Relaxed point defects in AlTlBeO4 (Pnma)

Each is one defect in a periodic cell, named by the atoms that it adds and removes. Nearby atoms may have rearranged, and its site needn't be the most stable one. Unless it was free, the lattice is the bulk crystal's, which may come from another functional.

One interstitial Tl atom (Al16Be16O64Tl17, charge +2, atomic moments summing to 0.9 μB), loosely relaxed in r2SCAN:
113
Lattice="0 -5.8751 -9.2325 0 5.8751 -9.2325 10.6978 -5.8751 0" pbc="T T T"
O 6.818 -3.107 -17.299
Tl 2.333 -1.471 -16.259
Al 5.22 -2.969 -16.241
Tl 8.282 -4.412 -16.092
O 5.762 -1.47 -15.243
O 6.047 -4.399 -15.109
O 9.173 -6.056 -14.996
O 3.756 -2.766 -15.048
O 3.756 -0.175 -15.049
O 0.731 1.472 -14.923
O 0.598 -1.471 -14.849
Be 4.402 -1.47 -14.237
Tl 2.905 -4.419 -13.957
Al 10.679 -5.876 -13.827
Be 6.089 -4.45 -13.542
O 10.057 -4.394 -12.798
O 6.774 -3.151 -12.772
O 9.913 -7.346 -12.74
O 6.818 -5.703 -12.733
O 1.477 -3.123 -12.69
O 4.547 -1.47 -12.669
O 1.478 0.181 -12.69
O 1.522 2.725 -12.678
O 4.681 -4.434 -12.605
Be 0.802 -4.395 -11.884
Be 0.802 1.453 -11.884
Tl 7.904 -1.47 -11.833
Al 5.324 -5.89 -11.574
Al 5.251 -2.979 -11.592
Tl 2.366 -1.471 -11.623
Al 5.251 0.039 -11.592
Tl 8.275 -4.531 -11.48
Be 9.899 -7.346 -11.168
Be 10.189 -1.469 -11.104
O 6.007 -1.47 -10.572
O 5.953 -7.345 -10.539
O 6.099 -4.414 -10.49
O 6.099 1.474 -10.49
O 3.828 -6.053 -10.431
O 9.226 -2.763 -10.356
O 3.841 -2.747 -10.407
O 3.84 -0.194 -10.407
O 9.227 -0.178 -10.357
O 9.189 -8.613 -10.349
O 9.189 -6.079 -10.349
O 0.739 -4.402 -10.311
O 0.618 -1.471 -10.258
O 0.739 1.461 -10.311
O 0.724 4.405 -10.162
Be 4.5 -7.345 -9.637
Be 4.53 -1.47 -9.61
Tl 2.912 -4.409 -9.35
Tl 2.912 1.468 -9.351
Tl 7.718 -7.346 -9.174
Al 0.038 -5.843 -9.194
Al 0.001 -2.927 -9.212
Al 0.001 -0.014 -9.212
Al 0.038 2.902 -9.195
Be 6.136 -4.421 -8.913
Be 6.136 1.481 -8.913
Tl 7.859 -1.471 -8.847
O 10.066 -10.277 -8.186
O 10.067 -4.415 -8.186
O 4.512 -7.345 -8.077
O 9.972 -7.346 -8.139
O 1.503 -5.66 -8.057
O 6.818 -5.709 -8.067
O 6.838 -3.154 -8.093
O 1.503 -3.122 -8.08
O 4.62 -1.47 -8.053
O 9.978 -1.47 -8.097
O 1.503 0.181 -8.08
O 6.838 0.213 -8.093
O 1.503 2.719 -8.057
O 4.698 -4.387 -8.018
O 4.698 1.447 -8.018
Be 0.804 -4.386 -7.261
Be 0.804 1.445 -7.262
Al 5.22 -5.847 -7.008
Al 5.317 -2.939 -6.953
Tl 2.424 -1.47 -7.038
Al 5.317 -0.002 -6.953
Tl 8.282 -4.404 -6.86
Be 10.028 -7.346 -6.586
Be 9.908 -1.47 -6.514
O 6.046 -4.417 -5.877
O 5.97 -1.471 -5.941
O 9.276 -8.643 -5.806
O 9.276 -6.049 -5.806
O 3.835 -2.753 -5.805
O 9.173 -2.76 -5.764
O 3.835 -0.188 -5.806
O 0.731 1.461 -5.691
O 0.676 -1.471 -5.622
Tl 7.618 -7.346 -5.242
Be 4.536 -1.47 -5.013
Tl 2.905 -4.398 -4.724
Al 0.042 -2.944 -4.6
Al 10.679 -2.941 -4.595
Tl 7.73 -1.471 -4.571
Al 0.042 0.003 -4.6
Be 6.088 -4.365 -4.31
O 10.057 -4.423 -3.566
O 6.774 -5.664 -3.54
O 6.818 -3.112 -3.501
O 10.14 -7.346 -3.446
O 4.681 -4.38 -3.373
O 4.599 -1.47 -3.44
O 1.522 0.208 -3.445
Tl 2.442 -1.471 -2.45
Al 5.324 -2.924 -2.342
Tl 8.275 -4.285 -2.248
O 3.828 -2.762 -1.198

O in place of one Be atom (Al16Be15O65Tl16, charge +2), loosely relaxed in r2SCAN:
112
Lattice="0 -5.8751 -9.2325 0 5.8751 -9.2325 10.6978 -5.8751 0" pbc="T T T"
O 6.853 -3.126 -17.294
Al 5.347 -2.933 -16.164
Tl 2.418 -1.507 -16.246
Tl 8.277 -4.398 -16.05
O 6.119 -4.395 -15.06
O 5.95 -1.463 -15.123
O 9.264 -6.019 -15
O 3.843 -2.757 -15.006
O 3.813 -0.19 -15.009
O 0.636 -1.444 -14.882
Be 4.535 -1.479 -14.197
Tl 2.967 -4.38 -13.871
Tl 7.725 -1.469 -13.808
Al 10.638 -5.988 -13.734
Be 6.175 -4.401 -13.488
O 10.12 -4.392 -12.899
O 1.511 0.198 -12.764
O 9.951 -7.368 -12.741
O 6.889 -5.697 -12.699
O 1.502 -3.103 -12.705
O 6.881 -3.122 -12.682
O 1.516 2.767 -12.734
O 4.759 -4.41 -12.565
O 4.596 -1.49 -12.618
Be 0.799 -4.384 -11.9
Be 0.833 1.479 -11.931
Tl 2.392 -1.46 -11.611
Al 5.38 -5.89 -11.548
Tl 8.3 -4.416 -11.469
Al 5.365 -2.957 -11.525
Al 5.365 -0.031 -11.515
Be 9.861 -7.35 -11.179
Be 9.868 -1.486 -11.193
O 5.996 -7.353 -10.504
O 5.949 -1.497 -10.479
O 9.119 -8.6 -10.433
O 3.878 -6.086 -10.426
O 9.203 -6.059 -10.393
O 6.106 -4.418 -10.445
O 3.81 -2.777 -10.36
O 9.19 -2.769 -10.391
O 3.822 -0.211 -10.395
O 9.168 -0.224 -10.417
O 0.762 1.444 -10.356
O 6.094 1.445 -10.437
O 0.742 -4.36 -10.32
O 0.607 4.371 -10.318
O 0.616 -1.518 -10.232
Be 4.558 -7.356 -9.594
Be 4.522 -1.482 -9.565
Tl 2.967 -4.456 -9.36
Al 10.56 -8.855 -9.293
Al 10.687 -0.027 -9.279
Tl 2.966 1.472 -9.315
Al 0.013 2.917 -9.257
Al 10.695 -5.892 -9.247
Tl 7.728 -7.332 -9.135
Tl 7.753 -1.467 -9.143
Be 6.155 -4.403 -8.874
Be 6.16 1.462 -8.867
O 9.785 -10.33 -8.472
O 1.641 -5.871 -8.382
O 9.925 -7.377 -8.151
O 10.083 -4.422 -8.219
O 9.987 -1.468 -8.157
O 6.852 -5.675 -8.059
O 6.844 -3.116 -8.07
O 1.5 0.154 -8.089
O 6.848 0.172 -8.059
O 1.512 2.723 -8.105
O 4.609 -7.34 -8.02
O 4.709 -4.401 -7.958
O 4.561 -1.463 -7.991
O 4.726 1.463 -7.945
O 1.301 -3.189 -7.842
Be 0.793 1.465 -7.292
O 0.777 -4.295 -7.091
Al 5.336 -5.869 -6.924
Tl 8.293 -4.391 -6.861
Al 5.335 -2.941 -6.924
Tl 2.445 -1.338 -6.889
Al 5.366 0.014 -6.911
Be 9.887 -7.334 -6.575
Be 9.917 -1.442 -6.584
O 5.974 -1.477 -5.9
O 9.246 -8.631 -5.761
O 9.171 -6.055 -5.771
O 6.063 -4.403 -5.822
O 0.947 -4.179 -5.773
O 3.81 -2.722 -5.77
O 9.193 -2.722 -5.78
O 3.904 -0.143 -5.708
O 0.733 1.481 -5.721
O 0.616 -1.421 -5.637
Be 4.585 -1.457 -4.952
Al 10.687 -5.824 -4.624
Tl 3.073 -4.403 -4.608
Tl 7.738 -1.49 -4.567
Al 0.003 2.924 -4.642
Al 10.651 -8.668 -4.512
Be 6.183 -4.422 -4.254
O 10.073 -4.386 -3.586
O 9.932 -7.3 -3.518
O 6.872 -3.143 -3.458
O 1.508 0.206 -3.463
O 6.853 -5.714 -3.45
O 4.648 -1.492 -3.396
O 4.765 -4.421 -3.304
Tl 2.427 -1.457 -2.388
Al 5.384 -2.941 -2.289
Tl 8.281 -4.432 -2.235
O 3.858 -2.76 -1.169

O in place of one Be atom (Al16Be15O65Tl16, charge -2), loosely relaxed in r2SCAN:
112
Lattice="0 -5.8751 -9.2325 0 5.8751 -9.2325 10.6978 -5.8751 0" pbc="T T T"
O 6.865 -3.136 -17.298
Tl 8.433 -4.403 -16.162
Al 5.357 -2.95 -16.161
Tl 2.384 -1.36 -16.224
O 6.072 -4.41 -15.071
O 5.986 -1.494 -15.134
O 9.13 -6.086 -14.978
O 3.822 -2.746 -15.041
O 3.904 -0.211 -15
O 0.598 -1.442 -14.877
O 0.397 1.493 -14.862
Be 4.545 -1.482 -14.221
Tl 2.944 -4.418 -13.966
Al 10.639 -5.903 -13.797
Al 10.622 -2.9 -13.784
Tl 7.72 -1.465 -13.766
Be 6.138 -4.413 -13.508
O 9.909 -7.341 -12.766
O 10.011 -4.41 -12.764
O 6.83 -5.691 -12.69
O 1.502 -3.115 -12.739
O 6.828 -3.132 -12.69
O 1.465 0.177 -12.697
O 1.453 2.765 -12.688
O 4.711 -4.412 -12.589
O 4.61 -1.463 -12.646
Be 0.8 -4.407 -11.944
Be 0.78 1.469 -11.895
Al 5.326 -5.881 -11.554
Al 5.327 -2.941 -11.557
Tl 2.369 -1.491 -11.559
Al 5.363 -0.023 -11.523
Tl 8.24 -4.406 -11.429
Be 9.844 -7.305 -11.193
Be 9.848 -1.499 -11.186
O 5.974 -7.343 -10.514
O 5.982 -1.48 -10.519
O 9.156 -8.582 -10.423
O 3.855 -6.054 -10.413
O 0.692 -4.409 -10.409
O 6.075 -4.415 -10.442
O 3.866 -2.772 -10.419
O 9.146 -2.769 -10.352
O 0.532 -1.399 -10.359
O 3.843 -0.19 -10.394
O 9.156 -0.227 -10.415
O 6.102 1.464 -10.438
O 9.138 -6.043 -10.35
O 0.729 1.466 -10.321
O 0.542 4.349 -10.341
Be 4.536 -7.334 -9.596
Be 4.54 -1.495 -9.593
Al 0.011 -5.845 -9.259
Al 0.012 -2.964 -9.27
Tl 2.928 1.454 -9.27
Tl 2.922 -4.41 -9.226
Al 0.002 -0.006 -9.225
Al 0 2.94 -9.23
Tl 7.747 -7.36 -9.134
Tl 7.749 -1.455 -9.133
Be 6.147 -4.413 -8.867
Be 6.168 1.466 -8.866
O 1.685 -2.788 -8.569
O 1.654 -5.978 -8.486
O 9.964 -10.274 -8.414
O 10.076 -4.409 -8.205
O 9.952 -7.356 -8.142
O 6.864 -5.691 -8.068
O 6.87 -3.133 -8.071
O 9.95 -1.46 -8.141
O 1.504 0.161 -8.061
O 6.869 0.197 -8.065
O 1.503 2.758 -8.071
O 4.642 -7.347 -8.03
O 4.653 -1.477 -8.03
O 4.738 1.465 -7.969
O 4.752 -4.409 -7.936
Be 0.818 1.459 -7.301
Tl 2.362 -1.645 -6.962
Al 5.362 -5.89 -6.925
Tl 8.307 -4.404 -6.856
Al 5.369 -2.924 -6.929
Al 5.353 0 -6.933
Be 9.873 -7.353 -6.567
Be 9.884 -1.452 -6.569
O 1.696 -4.264 -6.261
O 6.001 -1.445 -5.902
O 9.188 -6.051 -5.777
O 6.133 -4.413 -5.815
O 9.197 -2.751 -5.779
O 3.935 -2.736 -5.762
O 3.819 -0.21 -5.813
O 9.109 -8.587 -5.742
O 0.74 1.471 -5.726
O 0.578 -1.484 -5.637
Be 4.558 -1.462 -4.989
Al 10.685 -5.864 -4.642
Tl 3.043 -4.41 -4.594
Al 10.694 -2.941 -4.644
Tl 7.734 -1.473 -4.534
Be 6.195 -4.407 -4.245
O 10.063 -4.402 -3.625
O 9.901 -7.339 -3.525
O 1.497 0.176 -3.506
O 6.869 -5.686 -3.438
O 6.867 -3.13 -3.44
O 4.607 -1.479 -3.41
O 4.768 -4.411 -3.307
Al 5.362 -2.926 -2.289
Tl 2.368 -1.458 -2.337
Tl 8.325 -4.408 -2.197
O 3.84 -2.765 -1.159

O in place of one Be atom (Al16Be15O65Tl16, charge +1, atomic moments summing to 0.9 μB), loosely relaxed in r2SCAN:
112
Lattice="0 -5.8751 -9.2325 0 5.8751 -9.2325 10.6978 -5.8751 0" pbc="T T T"
O 6.848 -3.124 -17.295
Tl 2.412 -1.477 -16.263
Al 5.346 -2.933 -16.163
Tl 8.301 -4.397 -16.084
O 6.114 -4.394 -15.062
O 5.953 -1.463 -15.122
O 9.261 -6.015 -14.994
O 3.833 -2.748 -15.017
O 3.824 -0.183 -15.008
O 0.638 -1.438 -14.878
Be 4.53 -1.475 -14.202
Tl 2.962 -4.379 -13.889
Tl 7.732 -1.474 -13.802
Al 10.648 -5.974 -13.736
Be 6.172 -4.399 -13.493
O 10.118 -4.394 -12.879
O 9.955 -7.362 -12.741
O 6.884 -5.695 -12.7
O 1.503 -3.103 -12.709
O 6.873 -3.122 -12.683
O 1.512 0.196 -12.746
O 1.521 2.769 -12.709
O 4.752 -4.41 -12.569
O 4.592 -1.488 -12.622
Be 0.799 -4.384 -11.906
Be 0.83 1.479 -11.919
Tl 2.389 -1.463 -11.603
Al 5.372 -5.891 -11.55
Tl 8.299 -4.419 -11.468
Al 5.358 -2.957 -11.527
Al 5.366 -0.03 -11.517
Be 9.865 -7.35 -11.177
Be 9.867 -1.503 -11.199
O 6 -7.351 -10.508
O 5.948 -1.497 -10.485
O 9.123 -8.592 -10.44
O 3.882 -6.08 -10.428
O 9.205 -6.059 -10.392
O 6.1 -4.417 -10.445
O 3.812 -2.778 -10.36
O 9.179 -2.784 -10.383
O 3.826 -0.205 -10.394
O 9.165 -0.245 -10.439
O 6.103 1.447 -10.435
O 0.734 -4.361 -10.333
O 0.761 1.436 -10.346
O 0.589 4.355 -10.33
O 0.616 -1.52 -10.224
Be 4.562 -7.349 -9.597
Be 4.523 -1.481 -9.571
Al 10.559 -8.865 -9.277
Tl 2.953 -4.448 -9.337
Al 10.685 -0.027 -9.281
Tl 2.959 1.473 -9.312
Al 0.008 2.914 -9.254
Al 10.693 -5.897 -9.239
Tl 7.733 -7.334 -9.134
Tl 7.756 -1.464 -9.147
Be 6.152 -4.401 -8.874
Be 6.16 1.462 -8.864
O 9.769 -10.338 -8.503
O 1.646 -5.901 -8.421
O 10.08 -4.425 -8.213
O 9.979 -1.471 -8.154
O 9.91 -7.371 -8.149
O 6.853 -5.673 -8.06
O 6.846 -3.114 -8.07
O 1.498 0.147 -8.083
O 6.844 0.171 -8.061
O 1.508 2.721 -8.101
O 4.617 -7.334 -8.023
O 4.715 -4.399 -7.954
O 4.564 -1.465 -7.996
O 1.318 -3.191 -7.863
O 4.724 1.464 -7.945
Be 0.797 1.464 -7.293
O 0.76 -4.281 -7.052
Al 5.339 -5.868 -6.923
Tl 8.294 -4.388 -6.857
Al 5.339 -2.939 -6.924
Tl 2.437 -1.373 -6.904
Al 5.366 0.016 -6.91
Be 9.882 -7.335 -6.573
Be 9.92 -1.435 -6.581
O 5.978 -1.473 -5.902
O 9.236 -8.629 -5.761
O 9.172 -6.052 -5.769
O 6.075 -4.401 -5.819
O 3.823 -2.727 -5.771
O 9.196 -2.718 -5.779
O 0.956 -4.144 -5.707
O 3.896 -0.152 -5.72
O 0.735 1.483 -5.722
O 0.615 -1.416 -5.641
Be 4.581 -1.46 -4.957
Al 10.688 -5.829 -4.624
Tl 3.07 -4.401 -4.605
Tl 7.743 -1.484 -4.564
Al 0.006 2.929 -4.641
Al 10.668 -8.688 -4.531
Be 6.19 -4.421 -4.249
O 10.073 -4.387 -3.592
O 9.933 -7.318 -3.528
O 6.881 -3.142 -3.455
O 1.507 0.205 -3.467
O 6.858 -5.714 -3.449
O 4.649 -1.493 -3.401
O 4.772 -4.419 -3.301
Tl 2.42 -1.45 -2.366
Al 5.387 -2.939 -2.29
Tl 8.291 -4.433 -2.221
O 3.866 -2.761 -1.164

O in place of one Be atom (Al16Be15O65Tl16, charge -1, atomic moments summing to 0.9 μB), loosely relaxed in r2SCAN:
112
Lattice="0 -5.8751 -9.2325 0 5.8751 -9.2325 10.6978 -5.8751 0" pbc="T T T"
O 6.847 -3.128 -17.295
Tl 2.386 -1.4 -16.251
Tl 8.378 -4.406 -16.153
Al 5.345 -2.944 -16.159
O 6.07 -4.409 -15.067
O 5.961 -1.48 -15.127
O 9.147 -6.079 -14.982
O 3.813 -2.735 -15.032
O 3.868 -0.186 -14.988
O 0.601 -1.453 -14.884
O 0.438 1.498 -14.913
Be 4.532 -1.472 -14.21
Tl 2.946 -4.412 -13.948
Al 10.629 -5.951 -13.789
Al 10.612 -2.859 -13.782
Tl 7.716 -1.46 -13.779
Be 6.145 -4.411 -13.503
O 9.925 -7.353 -12.76
O 10.052 -4.41 -12.817
O 1.497 0.187 -12.752
O 6.844 -5.692 -12.691
O 1.503 -3.117 -12.734
O 6.842 -3.129 -12.689
O 1.492 2.752 -12.747
O 4.721 -4.411 -12.584
O 4.609 -1.463 -12.637
Be 0.798 -4.408 -11.933
Be 0.803 1.469 -11.927
Tl 2.383 -1.489 -11.581
Al 5.338 -5.879 -11.547
Al 5.336 -2.944 -11.546
Al 5.376 -0.021 -11.51
Tl 8.259 -4.407 -11.443
Be 9.86 -7.323 -11.188
Be 9.857 -1.489 -11.186
O 5.977 -7.34 -10.505
O 5.978 -1.483 -10.505
O 9.159 -8.583 -10.412
O 3.857 -6.054 -10.413
O 9.161 -6.044 -10.374
O 0.696 -4.409 -10.392
O 6.083 -4.413 -10.444
O 3.859 -2.772 -10.409
O 9.162 -2.771 -10.374
O 3.842 -0.194 -10.393
O 9.159 -0.23 -10.408
O 0.743 1.465 -10.355
O 6.108 1.464 -10.428
O 0.562 -1.421 -10.338
O 0.564 4.36 -10.333
Be 4.54 -7.33 -9.591
Be 4.538 -1.496 -9.587
Tl 2.924 -4.417 -9.254
Tl 2.935 1.463 -9.298
Al 10.696 -8.846 -9.249
Al 0.005 -5.846 -9.243
Al 0.002 -0.002 -9.244
Al 0.002 2.935 -9.247
Tl 7.753 -7.354 -9.135
Tl 7.754 -1.462 -9.133
Be 6.146 -4.412 -8.868
Be 6.158 1.465 -8.858
O 9.938 -10.28 -8.392
O 1.625 -5.922 -8.411
O 1.634 -2.879 -8.441
O 10.074 -4.409 -8.223
O 9.946 -7.345 -8.148
O 6.858 -5.691 -8.066
O 6.86 -3.129 -8.068
O 9.947 -1.472 -8.147
O 1.5 0.176 -8.086
O 6.849 0.185 -8.061
O 1.5 2.749 -8.091
O 4.622 -7.339 -8.02
O 4.623 -1.483 -8.017
O 4.721 1.465 -7.957
O 4.743 -4.409 -7.936
Be 0.809 1.464 -7.31
Tl 2.376 -1.555 -6.992
Al 5.352 -5.878 -6.92
Tl 8.307 -4.404 -6.863
Al 5.354 -2.94 -6.921
Al 5.344 -0.003 -6.927
Be 9.872 -7.347 -6.575
Be 9.884 -1.458 -6.577
O 1.621 -4.246 -6.319
O 5.97 -1.463 -5.895
O 9.183 -6.053 -5.776
O 6.12 -4.412 -5.807
O 9.189 -2.751 -5.777
O 3.815 -0.212 -5.798
O 9.125 -8.596 -5.747
O 3.884 -2.759 -5.749
O 0.739 1.47 -5.734
O 0.586 -1.479 -5.648
Be 4.541 -1.473 -4.975
Al 10.688 -5.858 -4.646
Tl 3.078 -4.412 -4.57
Al 10.694 -2.951 -4.648
Tl 7.727 -1.478 -4.548
Be 6.212 -4.409 -4.237
O 10.068 -4.404 -3.621
O 9.918 -7.332 -3.524
O 1.501 0.178 -3.504
O 6.88 -5.691 -3.43
O 6.881 -3.128 -3.432
O 4.611 -1.482 -3.403
O 4.791 -4.41 -3.291
Al 5.377 -2.926 -2.278
Tl 2.38 -1.456 -2.349
Tl 8.332 -4.408 -2.193
O 3.844 -2.756 -1.162

O in place of one Al atom (Al15Be16O65Tl16, charge +1, atomic moments summing to 1.8 μB), loosely relaxed in r2SCAN:
112
Lattice="0 -5.8751 -9.2325 0 5.8751 -9.2325 10.6978 -5.8751 0" pbc="T T T"
O 6.876 -3.15 -17.289
Tl 2.41 -1.486 -16.257
Al 5.337 -2.943 -16.17
Tl 8.199 -4.406 -15.969
O 6.066 -4.43 -15.052
O 5.98 -1.497 -15.119
O 9.199 -6.05 -15.039
O 3.841 -2.759 -15.02
O 3.867 -0.209 -14.973
O 0.599 -1.464 -14.906
O 0.725 1.484 -14.918
Be 4.555 -1.487 -14.196
Tl 2.955 -4.421 -13.954
Al 0.002 0.007 -13.858
Tl 7.747 -1.47 -13.763
Be 6.127 -4.416 -13.476
O 9.946 -7.313 -12.783
O 10.068 -4.398 -12.821
O 1.539 -3.079 -12.799
O 6.841 -5.698 -12.693
O 6.856 -3.136 -12.691
O 1.505 0.184 -12.704
O 1.512 2.746 -12.701
O 4.72 -4.413 -12.562
O 4.63 -1.482 -12.619
Be 0.855 -4.341 -11.973
Be 0.795 1.464 -11.896
Tl 2.42 -1.472 -11.625
Al 5.342 -5.888 -11.536
Tl 8.281 -4.392 -11.464
Al 5.347 -2.952 -11.529
Al 5.369 -0.01 -11.518
Be 9.881 -7.279 -11.218
Be 9.992 -1.505 -11.154
O 5.974 -7.361 -10.518
O 0.928 -4.051 -10.454
O 5.981 -1.483 -10.492
O 9.197 -8.569 -10.436
O 3.852 -6.088 -10.398
O 9.164 -6.035 -10.389
O 6.089 -4.417 -10.438
O 3.836 -2.762 -10.385
O 9.128 -2.684 -10.39
O 3.852 -0.194 -10.385
O 6.126 1.464 -10.443
O 0.616 -1.388 -10.297
O 9.262 -0.052 -10.291
O 0.709 1.445 -10.329
O 0.651 4.21 -10.333
Be 4.548 -7.362 -9.587
Be 4.534 -1.485 -9.582
O 10.265 -11.369 -9.334
Tl 2.937 -4.435 -9.326
Al 0.042 -2.841 -9.303
Tl 2.943 1.456 -9.303
Tl 7.738 -7.348 -9.157
Al 10.682 -5.857 -9.247
Al 0.001 2.89 -9.237
Tl 7.723 -1.527 -9.1
Be 6.139 -4.436 -8.861
Be 6.17 1.45 -8.87
O 9.816 -10.315 -8.556
O 9.922 -7.361 -8.162
O 10.06 -4.445 -8.199
O 6.851 -5.714 -8.06
O 9.831 -1.769 -8.069
O 1.497 0.168 -8.09
O 6.864 0.154 -8.063
O 1.506 2.716 -8.076
O 4.624 -7.366 -8.017
O 4.725 -4.427 -7.95
O 6.841 -3.165 -8.038
O 1.376 -3.102 -8.04
O 4.592 -1.492 -8.014
O 4.741 1.448 -7.96
O 1.76 -5.565 -7.9
Be 0.795 1.447 -7.281
Be 1.104 -4.397 -7.168
Tl 2.385 -1.479 -7.001
Al 5.34 -5.894 -6.913
Al 5.328 -2.973 -6.912
Al 5.323 -0.032 -6.938
Tl 8.282 -4.426 -6.839
Be 9.89 -7.348 -6.578
Be 9.888 -1.492 -6.536
O 5.947 -1.487 -5.895
O 9.2 -8.638 -5.779
O 9.178 -6.074 -5.755
O 6.083 -4.432 -5.816
O 3.815 -2.773 -5.778
O 3.826 -0.206 -5.784
O 9.147 -2.755 -5.721
O 0.713 1.462 -5.714
O 0.604 -1.464 -5.636
Be 4.524 -1.488 -4.976
Tl 2.971 -4.441 -4.665
Al 10.694 -5.871 -4.612
Al 0 -2.931 -4.611
Tl 7.726 -1.45 -4.553
Al 0.001 2.951 -4.642
Be 6.134 -4.416 -4.254
O 10.09 -4.385 -3.577
O 9.94 -7.311 -3.495
O 6.799 -3.098 -3.49
O 1.51 0.209 -3.466
O 6.897 -5.678 -3.423
O 4.574 -1.483 -3.402
O 4.734 -4.431 -3.315
Tl 2.416 -1.464 -2.381
Tl 8.271 -4.277 -2.309
Al 5.33 -2.947 -2.3
O 3.853 -2.778 -1.147

O in place of one Al atom (Al15Be16O65Tl16, charge -1), loosely relaxed in r2SCAN:
112
Lattice="0 -5.8751 -9.2325 0 5.8751 -9.2325 10.6978 -5.8751 0" pbc="T T T"
O 6.867 -3.142 -17.294
Al 5.334 -2.937 -16.172
Tl 2.377 -1.474 -16.25
Tl 8.229 -4.413 -16.016
O 6.065 -4.42 -15.054
O 5.981 -1.487 -15.124
O 9.149 -6.079 -15.03
O 3.84 -2.748 -15.03
O 3.866 -0.203 -14.975
O 0.674 1.466 -14.965
O 0.55 -1.481 -14.927
Be 4.553 -1.48 -14.201
Tl 2.965 -4.414 -13.969
Al 10.681 -5.881 -13.879
Tl 7.757 -1.458 -13.768
Be 6.133 -4.405 -13.48
O 1.568 -3.055 -12.875
O 9.953 -7.307 -12.766
O 10.062 -4.404 -12.834
O 6.843 -5.687 -12.69
O 6.854 -3.125 -12.701
O 1.501 0.164 -12.728
O 1.516 2.73 -12.739
O 4.724 -4.406 -12.565
O 4.643 -1.475 -12.626
Be 0.911 -4.307 -11.95
Be 0.801 1.456 -11.915
Tl 2.412 -1.511 -11.604
Al 5.339 -5.886 -11.539
Tl 8.288 -4.376 -11.466
Al 5.359 -2.94 -11.526
Al 5.372 -0.01 -11.517
Be 9.886 -7.274 -11.206
Be 10.014 -1.501 -11.143
O 5.989 -7.361 -10.519
O 1.047 -3.934 -10.489
O 6.005 -1.472 -10.487
O 9.22 -8.581 -10.429
O 3.865 -6.091 -10.399
O 9.15 -6.036 -10.389
O 6.097 -4.419 -10.445
O 3.871 -2.753 -10.383
O 9.135 -2.693 -10.423
O 3.854 -0.193 -10.389
O 6.121 1.466 -10.44
O 0.615 -1.348 -10.301
O 0.724 1.443 -10.341
O 0.642 4.217 -10.329
O 9.218 -0.033 -10.218
Be 4.557 -7.358 -9.594
Be 4.558 -1.48 -9.588
Tl 2.889 -4.443 -9.362
Al 10.691 -5.856 -9.252
Al 0.097 -2.869 -9.346
Tl 2.922 1.461 -9.327
O 10.267 -11.465 -9.218
Al 10.661 -2.932 -9.205
Tl 7.762 -7.348 -9.14
Tl 7.773 -1.507 -9.061
Be 6.12 -4.431 -8.865
Be 6.157 1.453 -8.866
O 9.982 -10.272 -8.414
O 9.939 -7.357 -8.159
O 10.071 -4.49 -8.207
O 6.85 -5.706 -8.065
O 6.808 -3.166 -8.051
O 1.518 0.168 -8.088
O 6.847 0.175 -8.056
O 1.493 2.718 -8.066
O 4.63 -7.362 -8.023
O 4.703 -4.432 -7.959
O 1.416 -3.082 -8.043
O 9.683 -1.915 -8.01
O 4.595 -1.479 -8.015
O 4.724 1.458 -7.96
O 1.742 -5.577 -7.914
Be 0.922 -4.426 -7.278
Be 0.79 1.437 -7.291
Tl 2.394 -1.487 -7
Al 5.337 -5.886 -6.922
Tl 8.305 -4.386 -6.872
Al 5.319 -2.974 -6.921
Al 5.328 -0.021 -6.935
Be 9.893 -7.333 -6.577
Be 9.806 -1.563 -6.544
O 5.949 -1.488 -5.896
O 9.188 -8.63 -5.78
O 9.179 -6.06 -5.757
O 6.075 -4.426 -5.816
O 3.822 -2.771 -5.774
O 3.831 -0.205 -5.784
O 0.7 1.446 -5.724
O 9.11 -2.805 -5.614
O 0.607 -1.462 -5.637
Be 4.527 -1.489 -4.975
Tl 2.947 -4.441 -4.689
Al 0.007 -2.944 -4.63
Al 10.695 -2.929 -4.633
Al 0.008 0.01 -4.601
Tl 7.711 -1.453 -4.523
Be 6.138 -4.415 -4.25
O 9.952 -7.296 -3.498
O 10.128 -4.383 -3.549
O 6.814 -3.116 -3.462
O 1.543 0.218 -3.472
O 6.898 -5.675 -3.425
O 4.593 -1.482 -3.404
O 4.731 -4.432 -3.321
Tl 8.304 -4.309 -2.293
Al 5.331 -2.949 -2.302
Tl 2.368 -1.474 -2.338
O 3.859 -2.775 -1.148
